Relaxed surfaces of InSnIr (P4/nmm)

Miller indices refer to the conventional cell with roughly a = 4.5 Å, c = 6.3 Å. A slab's termination, or an adsorbate's site, needn't be the most stable one. Unless it was free, the lattice is the bulk crystal's, which may come from another functional.

A (101) slab (4 In, 4 Ir and 4 Sn atoms), relaxed in RPBE:
12
Lattice="4.5717 0 0 0 7.9334 0 0 0 19.9444" pbc="T T F"
Sn 2.286 3.997 7.102
In 0 7.904 7.232
Ir 0 5.21 8.102
Ir 2.286 1.416 8.202
Sn 0 2.671 9.042
In 2.286 6.592 9.05
Sn 2.286 1.31 10.902
In 0 5.323 10.895
Ir 0 2.566 11.743
Ir 2.286 6.705 11.843
In 2.286 4.011 12.712
Sn 0 7.918 12.843

A (101) slab with C added as an adsorbate (1 C, 8 In, 8 Ir and 8 Sn atoms), relaxed in RPBE with the first 12 atoms held:
25
Lattice="-9.1434 0 0 -4.5717 -7.9334 0 0 0 19.9444" pbc="T T F"
Sn -6.858 -3.936 5.852
Sn -2.286 -3.936 5.852
In -9.143 -0.029 5.982
In -4.572 -0.029 5.982
Ir -9.143 -2.723 6.852
Ir -4.572 -2.723 6.852
Ir -11.429 -6.518 6.952
Ir -6.858 -6.518 6.952
Sn -9.143 -5.262 7.792
Sn -4.572 -5.262 7.792
In -6.858 -1.341 7.8
In -2.286 -1.341 7.8
In -4.572 -2.819 9.502
Sn -11.365 -6.562 9.678
Sn -6.922 -6.562 9.678
In -9.143 -2.382 9.699
Ir -4.572 -5.388 10.503
Ir -9.143 -5.074 10.479
Ir -6.447 -1.098 10.78
Ir -2.697 -1.098 10.78
C -4.572 -1.036 11.022
Sn -4.572 -7.929 11.547
In -6.818 -3.829 11.453
In -2.326 -3.829 11.453
Sn -9.143 -7.019 12.323

A (101) slab with C added as an adsorbate (1 C, 8 In, 8 Ir and 8 Sn atoms), relaxed in RPBE with the first 12 atoms held:
25
Lattice="-9.1434 0 0 -4.5717 -7.9334 0 0 0 19.9444" pbc="T T F"
Sn -6.858 -3.936 5.852
Sn -2.286 -3.936 5.852
In -9.143 -0.029 5.982
In -4.572 -0.029 5.982
Ir -9.143 -2.723 6.852
Ir -4.572 -2.723 6.852
Ir -11.429 -6.518 6.952
Ir -6.858 -6.518 6.952
Sn -9.143 -5.262 7.792
Sn -4.572 -5.262 7.792
In -6.858 -1.341 7.8
In -2.286 -1.341 7.8
Sn -11.254 -6.554 9.532
In -9.248 -2.593 9.64
Sn -6.875 -6.718 9.685
In -4.751 -2.686 9.682
Ir -9.107 -5.357 10.519
Ir -4.511 -5.674 10.631
Ir -2.527 -1.339 10.577
Ir -7.248 -0.987 10.766
C -12.909 -7.37 11.026
In -6.898 -3.93 11.396
In -2.354 -4.009 11.47
Sn -4.718 -0.037 11.613
Sn -0.632 -0.741 12.371

A (101) slab (8 In, 8 Ir and 8 Sn atoms), relaxed in RPBE with the first 12 atoms held:
24
Lattice="-9.1434 0 0 -4.5717 -7.9334 0 0 0 19.9444" pbc="T T F"
Sn -6.858 -3.936 5.852
Sn -2.286 -3.936 5.852
In -9.143 -0.029 5.982
In -4.572 -0.029 5.982
Ir -9.143 -2.723 6.852
Ir -4.572 -2.723 6.852
Ir -11.429 -6.518 6.952
Ir -6.858 -6.518 6.952
Sn -9.143 -5.262 7.792
Sn -4.572 -5.262 7.792
In -6.858 -1.341 7.8
In -2.286 -1.341 7.8
In -9.143 -2.602 9.646
In -4.572 -2.602 9.647
Sn -11.426 -6.611 9.655
Sn -6.861 -6.611 9.655
Ir -9.143 -5.353 10.495
Ir -4.572 -5.362 10.492
Ir -6.854 -1.221 10.584
Ir -2.289 -1.221 10.584
In -6.855 -3.917 11.452
In -2.288 -3.917 11.452
Sn -9.143 -0.014 11.568
Sn -4.572 -0.001 11.579

A (101) slab with CH3 added as an adsorbate (1 C, 3 H, 8 In, 8 Ir and 8 Sn atoms), relaxed in RPBE with the first 12 atoms held:
28
Lattice="-9.1434 0 0 -4.5717 -7.9334 0 0 0 19.9444" pbc="T T F"
Sn -6.858 -3.936 5.852
Sn -2.286 -3.936 5.852
In -9.143 -0.029 5.982
In -4.572 -0.029 5.982
Ir -9.143 -2.723 6.852
Ir -4.572 -2.723 6.852
Ir -11.429 -6.518 6.952
Ir -6.858 -6.518 6.952
Sn -9.143 -5.262 7.792
Sn -4.572 -5.262 7.792
In -6.858 -1.341 7.8
In -2.286 -1.341 7.8
In -9.146 -2.617 9.642
Sn -11.429 -6.608 9.661
Sn -6.859 -6.608 9.661
In -4.573 -2.617 9.65
Ir -9.144 -5.371 10.476
Ir -4.573 -5.362 10.5
Ir -6.846 -1.219 10.548
Ir -2.303 -1.218 10.551
In -6.875 -3.909 11.432
In -2.271 -3.908 11.434
Sn -9.145 -0.054 11.525
Sn -4.575 -0.028 11.58
C -9.175 -7.848 13.794
H -10.078 -7.305 14.096
H -8.276 -7.318 14.128
H -4.619 -0.937 14.19

A (101) slab with CH3 added as an adsorbate (1 C, 3 H, 8 In, 8 Ir and 8 Sn atoms), relaxed in RPBE with the first 12 atoms held:
28
Lattice="-9.1434 0 0 -4.5717 -7.9334 0 0 0 19.9444" pbc="T T F"
Sn -6.858 -3.936 5.852
Sn -2.286 -3.936 5.852
In -9.143 -0.029 5.982
In -4.572 -0.029 5.982
Ir -9.143 -2.723 6.852
Ir -4.572 -2.723 6.852
Ir -11.429 -6.518 6.952
Ir -6.858 -6.518 6.952
Sn -9.143 -5.262 7.792
Sn -4.572 -5.262 7.792
In -6.858 -1.341 7.8
In -2.286 -1.341 7.8
Sn -11.429 -6.599 9.67
Sn -6.858 -6.626 9.655
In -9.174 -2.647 9.662
In -4.541 -2.647 9.662
Ir -9.138 -5.376 10.462
Ir -4.577 -5.376 10.462
Ir -2.286 -1.247 10.532
Ir -6.858 -1.239 10.588
In -6.858 -3.933 11.408
Sn -9.153 -0.03 11.53
Sn -4.562 -0.03 11.53
In -2.286 -3.917 11.611
C -11.429 -4.073 13.831
H -11.429 -5.132 14.115
H -10.53 -3.576 14.212
H -3.186 -3.576 14.212
